Relaxed structures: Fm-3m VN(100) on Fm-3m CaO(100)

5 cells of VN(100) on 4 of CaO(100), with [031] along [011]; the film is strained by +4.6% and +4.6% in the plane and −2.3% along its normal. The learned potential PET-MAD placed the film on the substrate, for up to three pairs of terminations. DFT then relaxed up to 6 Å on each side of the interface, with the rest of the substrate held and the rest of the film rigid, and the same atoms of each slab alone.

The interface (32 Ca, 30 N, 32 O and 30 V atoms), relaxed in r2SCAN+rVV10:
124
Lattice="6.7783 0 0 0 6.7783 0 0 0 43.2" pbc="T T F"
Ca 1.696 1.692 7.103
Ca 5.085 1.692 7.103
O -0.001 3.386 7.133
O 3.389 3.386 7.133
Ca 1.696 5.081 7.103
Ca 5.085 5.081 7.103
O -0.001 6.775 7.133
O 3.389 6.775 7.133
O 1.694 1.694 9.478
O 5.083 1.694 9.478
Ca 0.001 3.388 9.469
Ca 3.39 3.388 9.469
O 1.694 5.084 9.478
O 5.083 5.084 9.478
Ca 0.001 6.777 9.469
Ca 3.39 6.777 9.469
O 0 0 11.86
O 3.389 0 11.86
Ca 1.695 1.695 11.86
Ca 5.084 1.695 11.86
O 0 3.389 11.86
O 3.389 3.389 11.86
Ca 1.695 5.084 11.86
Ca 5.084 5.084 11.86
Ca 0 0 14.257
Ca 3.389 0 14.257
O 1.695 1.695 14.257
O 5.084 1.695 14.257
Ca 0 3.389 14.257
Ca 3.389 3.389 14.257
O 1.695 5.084 14.257
O 5.084 5.084 14.257
O 0 0 16.653
O 3.389 0 16.653
Ca 1.695 1.695 16.653
Ca 5.084 1.695 16.653
O 0 3.389 16.653
O 3.389 3.389 16.653
Ca 1.695 5.084 16.653
Ca 5.084 5.084 16.653
Ca 0 0 19.05
Ca 3.389 0 19.05
O 1.695 1.695 19.05
O 5.084 1.695 19.05
Ca 0 3.389 19.05
Ca 3.389 3.389 19.05
O 1.695 5.084 19.05
O 5.084 5.084 19.05
O 0 0.002 21.447
O 3.389 0.003 21.376
Ca 1.695 1.682 21.442
Ca 5.072 1.695 21.441
O 3.387 3.387 21.447
Ca 1.706 5.086 21.441
Ca 5.083 5.095 21.436
O 0.002 3.387 21.471
Ca 3.395 6.775 23.702
O 1.679 1.595 23.819
O 4.993 1.716 23.816
Ca 6.777 3.393 23.755
O 1.786 5.072 23.805
O 5.095 5.166 23.779
Ca 3.395 3.397 23.904
Ca 6.769 6.775 23.907
N 1.955 3.156 26.047
N 0.213 5.34 26.046
N 3.402 6.773 26.019
V 1.669 1.32 26.111
N 6.537 1.462 26.068
V 4.685 1.755 26.141
N 4.818 3.649 26.1
V 2.064 5.044 26.122
V 5.12 5.488 26.174
V 0.007 3.396 26.522
V 3.4 0.123 28.007
N 1.453 0.763 28.027
N 2.648 4.86 28.035
V 6.204 1.115 28.117
N 4.181 1.962 28.111
V 2.221 2.849 28.143
V 0.566 5.664 28.08
N 5.32 6.007 28.07
N 0.03 3.369 28.249
V 4.454 3.933 28.192
V 1.471 0.506 30.04
N 6.212 1.359 30.084
V 4.227 1.729 30.134
N 2.146 2.559 30.1
N 4.699 4.041 30.108
V 2.604 4.581 30.086
N 0.648 5.449 30.065
V 5.282 6.279 30.078
N 3.334 6.652 30.06
V 0.34 3.489 30.153
V 3.402 0.01 32.064
N 1.368 0.689 32.064
V 6.114 1.366 32.064
N 4.079 2.045 32.064
V 2.047 2.721 32.064
N 0.012 3.4 32.064
V 4.758 4.077 32.064
N 2.724 4.756 32.064
V 0.691 5.433 32.064
N 5.435 6.112 32.064
N 3.412 0.017 34.067
V 1.383 0.695 34.126
N 6.123 1.373 34.067
V 4.094 2.051 34.126
N 2.056 2.729 34.067
V 0.027 3.407 34.126
N 4.768 4.084 34.067
V 2.739 4.762 34.126
N 0.701 5.44 34.067
V 5.45 6.118 34.126
V 3.409 0.013 35.916
V 6.121 1.369 35.916
V 2.054 2.724 35.916
V 4.765 4.08 35.916
V 0.698 5.436 35.916
N 1.378 0.693 36.124
N 4.09 2.048 36.124
N 0.022 3.404 36.124
N 2.734 4.76 36.124
N 5.445 6.115 36.124

The strained slab of Fm-3m VN(100) alone (30 N and 30 V atoms), relaxed in r2SCAN+rVV10:
60
Lattice="6.7783 0 0 0 6.7783 0 0 0 24" pbc="T T F"
N 0.502 5.466 6.842
N 1.928 2.796 6.942
N 4.721 3.969 6.944
N 6.158 1.474 6.964
N 3.474 6.769 7.017
V 1.199 1.004 7.144
V 2.311 4.747 7.122
V 4.344 2.049 7.172
V 6.753 3.464 7.222
V 5.264 5.765 7.154
V 0.739 5.337 8.877
V 3.616 0.114 9.022
N 1.248 0.74 8.969
V 5.965 1.25 9.01
N 3.967 2.119 9.047
N 2.711 4.856 8.997
N 5.471 6.048 9.004
V 1.963 2.885 9.05
N 6.696 3.402 9.073
V 4.517 4.083 9.09
N 6.103 1.459 10.99
N 2.069 2.653 11.026
V 0.26 3.567 11.021
N 4.677 4.134 11.048
N 0.606 5.503 10.97
V 5.299 6.281 11.017
N 3.255 6.774 10.996
V 1.143 0.61 11.069
V 4.163 1.801 11.077
V 2.574 4.644 11.066
V 3.356 0.048 13
N 1.322 0.726 12.999
V 6.068 1.403 13
N 4.033 2.082 12.999
V 2.001 2.759 13
N 6.745 3.438 12.999
V 4.712 4.115 13
N 2.678 4.793 12.999
V 0.645 5.47 13
N 5.389 6.149 12.999
N 3.366 0.055 15.002
N 6.077 1.411 15.002
N 2.01 2.766 15.002
N 4.722 4.122 15.002
N 0.655 5.478 15.002
V 1.337 0.733 15.061
V 4.048 2.088 15.061
V 6.76 3.444 15.061
V 2.693 4.8 15.061
V 5.404 6.155 15.061
V 3.363 0.051 16.851
V 6.075 1.406 16.851
V 2.008 2.762 16.851
V 4.719 4.118 16.851
V 0.652 5.473 16.851
N 1.332 0.73 17.059
N 4.043 2.086 17.059
N 6.755 3.441 17.059
N 2.688 4.797 17.059
N 5.399 6.153 17.059
